Relaxed point defects in OsAsS (P21/c)

Each is one defect in a periodic cell, named by the atoms that it adds and removes. Nearby atoms may have rearranged, and its site needn't be the most stable one. Unless it was free, the lattice is the bulk crystal's, which may come from another functional.

One S vacancy (As24Os24S23), relaxed in r2SCAN+rVV10:
71
Lattice="1.6217 0 11.149 8.088 -5.9037 -5.5821 16.176 0 -11.1643" pbc="T T T"
As 21.43 -5.164 -14.633
As 20.336 -3.7 -11.872
As 17.979 -2.19 -10.445
S 14.851 -0.761 -10.145
Os 17.025 -5.881 -10.027
Os 22.989 -5.863 -10.047
Os 14.258 -2.921 -9.517
Os 20.188 -2.915 -9.519
S 16.437 -3.699 -9.407
As 19.235 -5.157 -9.086
As 13.289 -5.15 -9.083
As 16.726 -0.599 -7.556
S 19.681 -2.187 -7.353
S 13.785 -2.191 -7.342
Os 15.936 -3.009 -7.245
Os 13.224 -0.025 -6.734
S 15.35 -5.158 -6.623
S 21.276 -5.147 -6.626
As 12.222 -3.69 -6.295
As 18.145 -3.699 -6.303
As 9.895 -2.204 -4.88
As 15.843 -2.199 -4.903
S 12.714 -0.756 -4.568
S 6.758 -0.745 -4.551
Os 14.863 -5.87 -4.453
Os 8.916 -5.857 -4.449
Os 20.819 -5.874 -4.437
Os 6.166 -2.916 -3.932
Os 12.103 -2.91 -3.938
Os 18.038 -2.926 -3.94
S 8.334 -3.698 -3.835
S 14.281 -3.7 -3.841
S 20.215 -3.706 -3.83
As 11.112 -5.152 -3.49
As 17.072 -5.157 -3.51
As 8.814 -0.767 -2.081
As 14.731 -0.75 -2.117
S 5.677 -2.182 -1.763
S 11.605 -2.211 -1.758
S 17.548 -2.206 -1.771
Os 13.783 -2.982 -1.672
Os 19.727 -2.981 -1.66
Os 7.853 -2.936 -1.698
Os 16.934 -0.035 -1.168
S 13.182 -5.155 -1.054
Os 5.081 -0.02 -1.142
Os 11.023 -0.041 -1.136
S 19.136 -5.146 -1.041
As 9.999 -3.713 -0.722
As 15.992 -3.701 -0.724
As 7.734 -2.211 0.681
As 13.676 -2.204 0.692
S 10.552 -0.754 1.035
S 4.596 -0.743 1.031
Os 12.707 -5.869 1.122
Os 9.944 -2.916 1.64
S 6.186 -3.704 1.725
S 12.116 -3.698 1.736
As 8.985 -5.16 2.046
As 6.661 -0.75 3.482
As 12.616 -0.747 3.513
S 9.46 -2.201 3.812
Os 5.694 -2.982 3.915
Os 11.637 -2.981 3.916
Os 2.917 -0.019 4.442
Os 8.867 -0.031 4.43
S 11.032 -5.155 4.533
As 7.897 -3.701 4.855
As 5.579 -2.203 6.273
S 2.453 -0.76 6.607
As 4.502 -0.745 9.064
